Relaxed structures from a DFT study of these cases:
- the reaction HfBr* + Cl* + HBr(g) → HfBr2* + HCl(g) at a top Hf atom (originally bonded to 4 O and 3 Cl) on chlorinated monoclinic HfO2(-111), with 9.2 Cl per nm²
- the reaction HfBr2* + 2 Cl* → Hf vacancy + HfCl2Br2(g) at a top Hf atom (originally bonded to 4 O and 3 Cl) on chlorinated monoclinic HfO2(-111), with 9.2 Cl per nm²
- the reaction Hf* + 4 Cl* → Hf vacancy + HfCl4(g) at a top Hf atom (originally bonded to 4 O and 3 Cl) on chlorinated monoclinic HfO2(-111), with 9.2 Cl per nm²
- the reaction Hf* + 4 Cl* + 2 HBr(g) → Hf vacancy + HfCl2Br2(g) + 2 HCl(g) at a top Hf atom (originally bonded to 4 O and 3 Cl) on chlorinated monoclinic HfO2(-111), with 9.2 Cl per nm²
- a top Hf atom (originally bonded to 4 O and 3 Cl) carrying 1 Br (the surface has 1 Cl fewer) on chlorinated monoclinic HfO2(-111), with 9.2 Cl per nm²
- a top Hf atom (originally bonded to 4 O and 3 Cl) carrying 2 Br (the surface has 2 Cl fewer) on chlorinated monoclinic HfO2(-111), with 9.2 Cl per nm²

They can include metastable forms and reference structures, such as a clean host or a free molecule. Learned potentials proposed many of the starting structures, and made any amorphous part.

A slab (2 Br, 22 Cl, 36 Hf and 60 O atoms), relaxed in r2SCAN+rVV10 with the first 42 atoms held:
120
Lattice="11.8704 0 0 -4.9449 11.0328 0 0 0 30" pbc="T T F"
Cl 4.511 2.11 6
Cl -1.092 5.788 6.001
Cl 5.171 9.465 6
Cl -0.351 2.509 6.469
Cl 5.913 6.187 6.468
Cl 0.31 9.863 6.469
Cl 7.944 3.608 6.684
Cl 2.34 7.286 6.684
Cl -3.265 10.963 6.684
Cl 7.888 0.628 6.99
Cl 2.283 4.305 6.99
Cl -3.322 7.982 6.99
O 10.39 0.469 8.192
Hf 9.594 2.335 8.177
O 4.785 4.146 8.191
Hf 3.989 6.012 8.177
O -0.821 7.824 8.192
Hf -1.616 9.69 8.177
Hf 3.752 2.41 8.281
Hf -1.853 6.087 8.281
Hf 4.413 9.765 8.281
O 4.139 0.48 8.472
O -1.466 4.158 8.473
O 4.799 7.835 8.473
Hf 6.124 0.074 8.667
Hf 0.519 3.752 8.666
Hf 6.784 7.429 8.666
O 1.78 2.051 8.759
O 8.045 5.729 8.76
O 2.44 9.406 8.759
Hf 0.452 0.42 8.874
Hf 6.717 4.098 8.874
Hf 1.112 7.775 8.874
O 5.896 2.092 9.122
O 0.29 5.77 9.121
O 6.556 9.447 9.121
O -0.585 2.196 9.509
O 5.681 5.873 9.509
O 0.076 9.551 9.509
O 8.383 2.891 9.671
O 2.777 6.569 9.671
O -2.828 10.246 9.671
O 3.761 2.922 10.388
O -1.845 6.598 10.388
O 4.418 10.273 10.387
O 6.625 0.189 10.748
O 1.019 3.869 10.747
O 7.282 7.544 10.747
O 0.229 0.289 10.985
O 6.495 3.967 10.985
O 0.89 7.643 10.986
Hf 5.438 2.034 11.285
Hf -0.168 5.709 11.284
Hf 6.098 9.388 11.281
O -1.414 4.087 11.45
O 4.193 0.41 11.452
O 4.853 7.763 11.463
Hf -0.273 2.315 11.622
Hf 5.993 5.993 11.626
Hf 0.389 9.669 11.621
Hf 8.527 3.476 11.665
Hf 2.922 7.153 11.671
Hf -2.682 10.832 11.665
O 9.671 1.692 11.822
O 4.066 5.37 11.834
O -1.537 9.046 11.827
Hf 8.429 0.062 11.982
Hf 2.825 3.739 11.981
Hf -2.779 7.416 11.98
O 1.757 1.82 12.291
O 8.021 5.499 12.29
O 2.416 9.171 12.3
O 7.239 1.91 12.517
O 1.63 5.586 12.518
O -3.972 9.26 12.512
O 4.503 2.853 12.884
O -1.11 6.515 12.886
O 5.158 10.204 12.878
O -0.118 2.907 13.638
O 0.536 10.255 13.639
O 6.14 6.562 13.66
O -2.367 10.937 13.744
O 8.845 3.589 13.751
O 3.229 7.255 13.763
O 7.968 0.001 14.144
O 2.373 3.679 14.14
O -3.235 7.355 14.146
Hf 1.547 1.677 14.407
Hf 7.814 5.353 14.408
Hf 2.202 9.032 14.417
O 0.21 0.06 14.492
O 6.476 3.737 14.511
O 0.861 7.412 14.522
Hf 7.732 2.02 14.572
Hf 2.115 5.695 14.573
Hf -3.479 9.379 14.563
O 9.719 1.619 14.781
O 4.094 5.306 14.85
O -1.497 8.977 14.809
Hf 4.498 3.373 14.997
Hf -1.113 7.045 14.997
Hf 5.164 10.726 14.983
O 3.471 1.628 15.085
Hf -1.355 3.441 15.133
O -2.151 5.304 15.134
Hf 4.908 7.126 15.148
O 4.128 8.986 15.088
Hf -0.695 10.8 15.13
Cl 5.981 1.485 16.269
Cl 0.373 5.125 16.261
Cl 6.645 8.837 16.256
Cl 0.303 2.151 16.599
Cl 0.96 9.551 16.604
Cl 8.635 3.201 16.829
Br 6.601 5.8 16.801
Cl -2.622 10.626 16.802
Br 2.99 6.98 17.028
Cl 3.71 3.6 17.282
Cl -1.781 7.355 17.302
Cl 4.427 11.004 17.273

A slab (2 Br, 22 Cl, 36 Hf and 60 O atoms), relaxed in r2SCAN+rVV10 with the first 42 atoms held:
120
Lattice="11.8704 0 0 -4.9449 11.0328 0 0 0 30" pbc="T T F"
Cl 4.511 2.11 6
Cl -1.092 5.788 6.001
Cl 5.171 9.465 6
Cl -0.351 2.509 6.469
Cl 5.913 6.187 6.468
Cl 0.31 9.863 6.469
Cl 7.944 3.608 6.684
Cl 2.34 7.286 6.684
Cl -3.265 10.963 6.684
Cl 7.888 0.628 6.99
Cl 2.283 4.305 6.99
Cl -3.322 7.982 6.99
O 10.39 0.469 8.192
Hf 9.594 2.335 8.177
O 4.785 4.146 8.191
Hf 3.989 6.012 8.177
O -0.821 7.824 8.192
Hf -1.616 9.69 8.177
Hf 3.752 2.41 8.281
Hf -1.853 6.087 8.281
Hf 4.413 9.765 8.281
O 4.139 0.48 8.472
O -1.466 4.158 8.473
O 4.799 7.835 8.473
Hf 6.124 0.074 8.667
Hf 0.519 3.752 8.666
Hf 6.784 7.429 8.666
O 1.78 2.051 8.759
O 8.045 5.729 8.76
O 2.44 9.406 8.759
Hf 0.452 0.42 8.874
Hf 6.717 4.098 8.874
Hf 1.112 7.775 8.874
O 5.896 2.092 9.122
O 0.29 5.77 9.121
O 6.556 9.447 9.121
O -0.585 2.196 9.509
O 5.681 5.873 9.509
O 0.076 9.551 9.509
O 8.383 2.891 9.671
O 2.777 6.569 9.671
O -2.828 10.246 9.671
O 3.76 2.921 10.386
O -1.847 6.6 10.39
O 4.419 10.272 10.388
O 6.623 0.188 10.747
O 1.018 3.868 10.747
O 7.283 7.546 10.748
O 0.231 0.288 10.985
O 6.495 3.967 10.985
O 0.89 7.643 10.986
Hf 5.439 2.032 11.283
Hf -0.17 5.711 11.284
Hf 6.098 9.39 11.285
O 4.192 0.409 11.456
O -1.413 4.088 11.453
O 4.853 7.765 11.463
Hf -0.272 2.315 11.62
Hf 5.994 5.993 11.623
Hf 0.39 9.668 11.621
Hf 8.526 3.477 11.666
Hf 2.923 7.153 11.67
Hf -2.682 10.828 11.668
O 9.671 1.694 11.819
O 4.067 5.37 11.833
O -1.538 9.046 11.827
Hf 8.43 0.065 11.98
Hf 2.825 3.738 11.979
Hf -2.782 7.417 11.985
O 1.757 1.816 12.294
O 8.022 5.499 12.292
O 2.421 9.169 12.297
O 7.24 1.908 12.515
O 1.629 5.585 12.518
O -3.974 9.259 12.523
O 4.5 2.852 12.878
O -1.108 6.525 12.886
O 5.165 10.221 12.879
O -0.117 2.904 13.639
O 0.54 10.245 13.637
O 8.844 3.587 13.748
O 6.143 6.569 13.65
O 3.231 7.249 13.762
O -2.373 10.932 13.751
O 7.968 -0.001 14.136
O 2.37 3.677 14.14
O -3.241 7.356 14.155
Hf 1.547 1.675 14.407
Hf 7.813 5.348 14.41
Hf 2.211 9.031 14.414
O 0.21 0.048 14.512
O 6.474 3.728 14.493
O 0.867 7.41 14.524
Hf 7.732 2.017 14.574
Hf 2.116 5.693 14.568
Hf -3.481 9.375 14.581
O 9.72 1.625 14.783
O 4.093 5.302 14.846
O -1.5 8.979 14.818
Hf 4.502 3.37 14.991
Hf -1.107 7.049 14.998
Hf 5.158 10.731 14.989
O 3.472 1.631 15.075
Hf -1.355 3.444 15.128
O -2.14 5.308 15.113
Hf 4.916 7.113 15.147
O 4.154 8.979 15.058
Hf -0.689 10.803 15.126
Cl 5.978 1.48 16.263
Cl 0.38 5.122 16.265
Br 6.659 8.859 16.528
Cl 0.287 2.14 16.605
Cl 6.582 5.787 16.599
Cl 0.961 9.543 16.598
Cl 8.601 3.26 16.806
Cl -2.559 10.659 16.831
Br 3.015 6.982 17.034
Cl 9.191 0.015 17.227
Cl 3.755 3.611 17.286
Cl -1.793 7.338 17.302

A slab (2 Br, 22 Cl, 36 Hf and 60 O atoms), relaxed in r2SCAN+rVV10 with the first 42 atoms held:
120
Lattice="11.8704 0 0 -4.9449 11.0328 0 0 0 30" pbc="T T F"
Cl 4.511 2.11 6
Cl -1.092 5.788 6.001
Cl 5.171 9.465 6
Cl -0.351 2.509 6.469
Cl 5.913 6.187 6.468
Cl 0.31 9.863 6.469
Cl 7.944 3.608 6.684
Cl 2.34 7.286 6.684
Cl -3.265 10.963 6.684
Cl 7.888 0.628 6.99
Cl 2.283 4.305 6.99
Cl -3.322 7.982 6.99
O 10.39 0.469 8.192
Hf 9.594 2.335 8.177
O 4.785 4.146 8.191
Hf 3.989 6.012 8.177
O -0.821 7.824 8.192
Hf -1.616 9.69 8.177
Hf 3.752 2.41 8.281
Hf -1.853 6.087 8.281
Hf 4.413 9.765 8.281
O 4.139 0.48 8.472
O -1.466 4.158 8.473
O 4.799 7.835 8.473
Hf 6.124 0.074 8.667
Hf 0.519 3.752 8.666
Hf 6.784 7.429 8.666
O 1.78 2.051 8.759
O 8.045 5.729 8.76
O 2.44 9.406 8.759
Hf 0.452 0.42 8.874
Hf 6.717 4.098 8.874
Hf 1.112 7.775 8.874
O 5.896 2.092 9.122
O 0.29 5.77 9.121
O 6.556 9.447 9.121
O -0.585 2.196 9.509
O 5.681 5.873 9.509
O 0.076 9.551 9.509
O 8.383 2.891 9.671
O 2.777 6.569 9.671
O -2.828 10.246 9.671
O 3.76 2.92 10.387
O -1.847 6.599 10.389
O 4.419 10.273 10.388
O 6.623 0.19 10.747
O 1.018 3.867 10.747
O 7.283 7.545 10.748
O 0.23 0.288 10.985
O 6.496 3.968 10.985
O 0.888 7.643 10.985
Hf 5.438 2.034 11.284
Hf -0.169 5.709 11.284
Hf 6.097 9.389 11.284
O 4.193 0.41 11.457
O -1.414 4.087 11.452
O 4.855 7.765 11.464
Hf -0.272 2.314 11.62
Hf 5.992 5.995 11.626
Hf 0.39 9.669 11.621
Hf 8.527 3.475 11.666
Hf 2.921 7.154 11.668
Hf -2.682 10.829 11.667
O 9.671 1.693 11.818
O 4.067 5.371 11.826
O -1.537 9.044 11.829
Hf 8.428 0.065 11.98
Hf 2.824 3.741 11.979
Hf -2.78 7.416 11.984
O 1.759 1.815 12.292
O 8.018 5.5 12.297
O 2.419 9.172 12.293
O 7.241 1.908 12.518
O 1.63 5.586 12.514
O -3.974 9.257 12.521
O 4.505 2.862 12.878
O -1.113 6.516 12.887
O 5.16 10.214 12.881
O -0.114 2.903 13.636
O 0.54 10.246 13.638
O 6.145 6.574 13.665
O -2.368 10.929 13.749
O 8.847 3.588 13.751
O 3.227 7.255 13.752
O 2.366 3.676 14.133
O 3.02 11.031 14.138
O -3.236 7.356 14.155
Hf 1.551 1.676 14.405
Hf 7.816 5.349 14.409
Hf 2.208 9.027 14.411
O 0.212 0.051 14.502
O 6.482 3.729 14.495
O 0.86 7.411 14.513
Hf 7.735 2.015 14.578
Hf 2.116 5.693 14.57
Hf -3.478 9.378 14.575
O 9.725 1.622 14.769
O 4.099 5.298 14.806
O -1.498 8.979 14.826
Hf 4.503 3.373 14.987
Hf -1.11 7.047 14.999
Hf 5.159 10.729 14.984
O 3.484 1.628 15.055
Hf -1.352 3.443 15.127
O -2.148 5.306 15.13
Hf 4.901 7.113 15.148
O 4.144 8.98 15.075
Hf -0.684 10.801 15.13
Cl 5.971 1.502 16.282
Cl 0.377 5.126 16.265
Br 6.664 8.866 16.512
Cl 0.286 2.138 16.6
Cl 0.985 9.545 16.6
Cl 8.639 3.22 16.822
Br 6.535 5.721 16.803
Cl 2.959 6.958 16.803
Cl -2.557 10.671 16.83
Cl 9.206 0.012 17.229
Cl 3.63 3.628 17.246
Cl -1.781 7.347 17.308

A slab (2 Br, 22 Cl, 36 Hf and 60 O atoms), relaxed in r2SCAN+rVV10 with the first 42 atoms held:
120
Lattice="11.8704 0 0 -4.9449 11.0328 0 0 0 30" pbc="T T F"
Cl 4.511 2.11 6
Cl -1.092 5.788 6.001
Cl 5.171 9.465 6
Cl -0.351 2.509 6.469
Cl 5.913 6.187 6.468
Cl 0.31 9.863 6.469
Cl 7.944 3.608 6.684
Cl 2.34 7.286 6.684
Cl -3.265 10.963 6.684
Cl 7.888 0.628 6.99
Cl 2.283 4.305 6.99
Cl -3.322 7.982 6.99
O 10.39 0.469 8.192
Hf 9.594 2.335 8.177
O 4.785 4.146 8.191
Hf 3.989 6.012 8.177
O -0.821 7.824 8.192
Hf -1.616 9.69 8.177
Hf 3.752 2.41 8.281
Hf -1.853 6.087 8.281
Hf 4.413 9.765 8.281
O 4.139 0.48 8.472
O -1.466 4.158 8.473
O 4.799 7.835 8.473
Hf 6.124 0.074 8.667
Hf 0.519 3.752 8.666
Hf 6.784 7.429 8.666
O 1.78 2.051 8.759
O 8.045 5.729 8.76
O 2.44 9.406 8.759
Hf 0.452 0.42 8.874
Hf 6.717 4.098 8.874
Hf 1.112 7.775 8.874
O 5.896 2.092 9.122
O 0.29 5.77 9.121
O 6.556 9.447 9.121
O -0.585 2.196 9.509
O 5.681 5.873 9.509
O 0.076 9.551 9.509
O 8.383 2.891 9.671
O 2.777 6.569 9.671
O -2.828 10.246 9.671
O 3.759 2.925 10.37
O -1.862 6.612 10.386
O 4.444 10.276 10.419
O 6.638 0.194 10.741
O 1.004 3.867 10.738
O 7.273 7.551 10.76
O 0.231 0.288 10.998
O 6.491 3.963 10.967
O 0.881 7.648 10.999
Hf 5.455 2.009 11.226
Hf -0.181 5.712 11.293
Hf 6.102 9.372 11.306
O 4.2 0.413 11.449
O 4.842 7.752 11.44
O -1.42 4.074 11.456
Hf 5.961 5.973 11.545
Hf -0.274 2.307 11.631
Hf 0.391 9.663 11.637
Hf 8.531 3.453 11.671
Hf -2.683 10.847 11.682
O 9.676 1.67 11.845
O 4.056 5.363 11.832
Hf 2.896 7.159 11.751
O -1.544 9.06 11.831
Hf 2.77 3.783 11.948
Hf 8.41 0.064 11.992
Hf -2.773 7.45 11.988
O 1.761 1.85 12.307
O 7.966 5.502 12.306
O 2.443 9.189 12.284
O 7.243 1.937 12.502
O 1.579 5.593 12.511
O -3.957 9.299 12.543
O 4.502 2.843 12.801
O -1.173 6.482 12.884
O 5.157 10.127 12.965
O -0.156 2.808 13.648
O 0.514 10.175 13.616
O 2.61 -0.001 13.78
O 8.915 3.583 13.766
O 3.089 7.25 13.822
Cl 5.79 6.64 13.988
O 2.542 3.803 14.077
O -3.218 7.35 14.144
O 3.09 11.029 14.117
Hf 1.495 1.712 14.438
Hf 7.894 5.334 14.361
Hf 2.182 9.03 14.413
O 0.214 0.108 14.619
Hf 7.669 2.01 14.636
O 6.517 3.86 14.563
O 0.793 7.55 14.622
Hf -3.426 9.396 14.638
Hf 4.586 3.157 14.748
Hf 1.939 5.752 14.684
O -1.467 8.991 14.894
O 9.731 1.571 15.049
Hf -1.124 6.971 15.031
Hf 5.13 10.661 14.973
O 5.749 1.471 15.074
O 0.097 5.126 15.087
Hf -0.67 10.935 15.119
Hf -1.315 3.553 15.157
O 3.311 1.742 15.397
O -2.35 5.302 15.46
O 3.765 9.164 15.74
Cl 6.654 8.669 16.108
Cl 4.042 4.967 16.283
Cl 0.455 2.568 16.658
Cl 1.047 10.003 16.666
Cl 8.259 3.094 16.86
Cl -2.613 10.577 16.851
Cl 2.036 6.938 17.198
Cl -1.312 7.262 17.4
Br 9.914 0.017 17.798
Hf 3.602 8.791 17.766
Cl 5.171 7.383 18.7
Br 2.327 9.454 19.789

A slab (2 Br, 22 Cl, 36 Hf and 60 O atoms), relaxed in r2SCAN+rVV10 with the first 42 atoms held:
120
Lattice="11.8704 0 0 -4.9449 11.0328 0 0 0 30" pbc="T T F"
Cl 4.511 2.11 6
Cl -1.092 5.788 6.001
Cl 5.171 9.465 6
Cl -0.351 2.509 6.469
Cl 5.913 6.187 6.468
Cl 0.31 9.863 6.469
Cl 7.944 3.608 6.684
Cl 2.34 7.286 6.684
Cl -3.265 10.963 6.684
Cl 7.888 0.628 6.99
Cl 2.283 4.305 6.99
Cl -3.322 7.982 6.99
O 10.39 0.469 8.192
Hf 9.594 2.335 8.177
O 4.785 4.146 8.191
Hf 3.989 6.012 8.177
O -0.821 7.824 8.192
Hf -1.616 9.69 8.177
Hf 3.752 2.41 8.281
Hf -1.853 6.087 8.281
Hf 4.413 9.765 8.281
O 4.139 0.48 8.472
O -1.466 4.158 8.473
O 4.799 7.835 8.473
Hf 6.124 0.074 8.667
Hf 0.519 3.752 8.666
Hf 6.784 7.429 8.666
O 1.78 2.051 8.759
O 8.045 5.729 8.76
O 2.44 9.406 8.759
Hf 0.452 0.42 8.874
Hf 6.717 4.098 8.874
Hf 1.112 7.775 8.874
O 5.896 2.092 9.122
O 0.29 5.77 9.121
O 6.556 9.447 9.121
O -0.585 2.196 9.509
O 5.681 5.873 9.509
O 0.076 9.551 9.509
O 8.383 2.891 9.671
O 2.777 6.569 9.671
O -2.828 10.246 9.671
O 3.759 2.923 10.37
O -1.862 6.611 10.387
O 4.443 10.276 10.418
O 6.638 0.194 10.741
O 1.004 3.868 10.738
O 7.273 7.55 10.76
O 0.231 0.288 10.998
O 6.491 3.964 10.967
O 0.881 7.647 10.999
Hf 5.456 2.009 11.227
Hf -0.181 5.712 11.293
Hf 6.102 9.372 11.306
O 4.843 7.752 11.441
O 4.2 0.413 11.45
O -1.419 4.074 11.457
Hf 5.961 5.973 11.546
Hf -0.274 2.307 11.632
Hf 0.392 9.663 11.636
Hf 8.53 3.453 11.672
Hf -2.683 10.846 11.682
O 9.676 1.671 11.845
O 4.055 5.363 11.83
Hf 2.897 7.159 11.75
O -1.544 9.059 11.831
Hf 2.77 3.782 11.948
Hf 8.41 0.065 11.992
Hf -2.773 7.449 11.989
O 1.761 1.849 12.307
O 7.964 5.501 12.308
O 2.443 9.189 12.284
O 7.242 1.94 12.503
O 1.578 5.592 12.513
O -3.957 9.297 12.543
O 4.507 2.848 12.801
O -1.171 6.482 12.886
O 5.157 10.129 12.961
O -0.156 2.807 13.649
O 0.513 10.17 13.615
O 8.913 3.584 13.77
O 3.088 7.247 13.819
O -2.336 11.03 13.779
Cl 5.785 6.632 13.992
O 2.541 3.8 14.074
O -3.22 7.348 14.146
O 3.088 11.031 14.115
Hf 1.495 1.711 14.439
Hf 7.894 5.335 14.365
Hf 2.183 9.028 14.413
O 0.216 0.105 14.619
Hf 7.67 2.01 14.639
O 6.519 3.862 14.587
O 0.797 7.544 14.633
Hf -3.425 9.395 14.638
Hf 4.585 3.156 14.749
Hf 1.94 5.75 14.681
O -1.467 8.987 14.895
O 9.733 1.57 15.041
Hf -1.122 6.967 15.034
Hf 5.131 10.662 14.971
O 5.747 1.47 15.066
O 0.1 5.122 15.093
Hf -0.669 10.934 15.116
Hf -1.315 3.551 15.162
O 3.31 1.741 15.398
O -2.353 5.301 15.47
O 3.773 9.161 15.722
Cl 6.655 8.666 16.11
Cl 4.015 4.96 16.288
Cl 0.446 2.554 16.66
Cl 1.049 10.011 16.655
Cl 8.275 3.065 16.872
Cl -2.609 10.573 16.851
Cl 2.083 6.994 17.221
Cl -1.257 7.254 17.404
Cl 4.939 10.984 17.633
Hf 3.644 8.846 17.759
Br 5.264 7.37 18.876
Br 2.387 9.642 19.741

A slab (2 Br, 22 Cl, 36 Hf and 60 O atoms), relaxed in r2SCAN+rVV10 with the first 42 atoms held:
120
Lattice="11.8704 0 0 -4.9449 11.0328 0 0 0 30" pbc="T T F"
Cl 4.511 2.11 6
Cl -1.092 5.788 6.001
Cl 5.171 9.465 6
Cl -0.351 2.509 6.469
Cl 5.913 6.187 6.468
Cl 0.31 9.863 6.469
Cl 7.944 3.608 6.684
Cl 2.34 7.286 6.684
Cl -3.265 10.963 6.684
Cl 7.888 0.628 6.99
Cl 2.283 4.305 6.99
Cl -3.322 7.982 6.99
O 10.39 0.469 8.192
Hf 9.594 2.335 8.177
O 4.785 4.146 8.191
Hf 3.989 6.012 8.177
O -0.821 7.824 8.192
Hf -1.616 9.69 8.177
Hf 3.752 2.41 8.281
Hf -1.853 6.087 8.281
Hf 4.413 9.765 8.281
O 4.139 0.48 8.472
O -1.466 4.158 8.473
O 4.799 7.835 8.473
Hf 6.124 0.074 8.667
Hf 0.519 3.752 8.666
Hf 6.784 7.429 8.666
O 1.78 2.051 8.759
O 8.045 5.729 8.76
O 2.44 9.406 8.759
Hf 0.452 0.42 8.874
Hf 6.717 4.098 8.874
Hf 1.112 7.775 8.874
O 5.896 2.092 9.122
O 0.29 5.77 9.121
O 6.556 9.447 9.121
O -0.585 2.196 9.509
O 5.681 5.873 9.509
O 0.076 9.551 9.509
O 8.383 2.891 9.671
O 2.777 6.569 9.671
O -2.828 10.246 9.671
O 3.756 2.928 10.385
O -1.869 6.604 10.382
O 4.446 10.271 10.409
O 6.631 0.196 10.739
O 1.014 3.853 10.743
O 7.27 7.543 10.754
O 0.249 0.301 11.007
O 6.494 3.962 10.967
O 0.874 7.644 10.995
Hf 5.448 2.019 11.253
Hf -0.187 5.704 11.279
Hf 6.111 9.373 11.295
O 4.194 0.412 11.449
O -1.416 4.073 11.466
Hf 5.957 5.966 11.549
O 4.861 7.755 11.477
Hf -0.256 2.316 11.642
Hf 0.387 9.663 11.624
Hf 8.534 3.444 11.674
Hf 2.899 7.169 11.725
Hf -2.677 10.846 11.688
O 9.688 1.669 11.835
O 4.047 5.375 11.789
O -1.554 9.056 11.825
Hf 8.409 0.065 11.974
Hf 2.822 3.766 11.993
Hf -2.777 7.44 11.985
O 7.949 5.503 12.318
O 2.43 9.201 12.259
O 1.78 1.864 12.369
O 7.262 1.922 12.495
O 1.572 5.578 12.478
O -3.973 9.281 12.538
O 4.523 2.845 12.829
O -1.176 6.49 12.879
O 5.159 10.132 12.948
O 0.484 10.157 13.608
O -0.145 2.779 13.676
O 8.941 3.581 13.767
O 3.052 7.272 13.776
O -2.364 10.977 13.78
Cl 5.662 6.44 14.081
O -3.265 7.326 14.14
O 3.076 11.001 14.1
O 2.716 3.963 14.2
Hf 7.875 5.301 14.372
Hf 2.161 9.034 14.402
Hf 1.452 1.643 14.478
O 6.557 3.78 14.509
O 0.192 0.062 14.634
Hf 7.658 1.981 14.635
Hf 1.838 5.788 14.578
O 0.752 7.57 14.634
Hf -3.448 9.364 14.63
Hf 4.614 3.163 14.887
O -1.508 8.959 14.936
Hf 5.104 10.635 14.944
O 9.724 1.537 15.033
O 0.033 5.105 15.017
Hf -1.158 6.952 15.044
O 5.752 1.422 15.086
Hf -0.676 10.914 15.118
Hf -1.349 3.54 15.177
O 3.292 1.707 15.339
O 9.479 5.305 15.505
O 3.777 9.13 15.702
Cl 6.604 8.592 16.07
Cl 1.025 9.912 16.635
Cl 0.445 2.569 16.67
Cl -2.672 10.578 16.843
Cl 8.318 3.057 16.856
Cl 2.564 6.531 16.916
Cl 4.723 4.147 17.035
Cl -1.016 7.155 17.42
Hf 3.897 8.601 17.684
Br 4.995 10.968 17.823
Br 5.529 7.201 18.888
Cl 2.429 8.989 19.417

A molecule (2 Br, 2 Cl and 1 Hf atoms), relaxed in r2SCAN+rVV10:
5
pbc="F F F"
Hf -0.017 0.025 -0.001
Cl -1.857 0.332 -1.343
Cl 0.291 1.897 1.295
Br 1.961 -0.337 -1.396
Br -0.378 -1.918 1.445
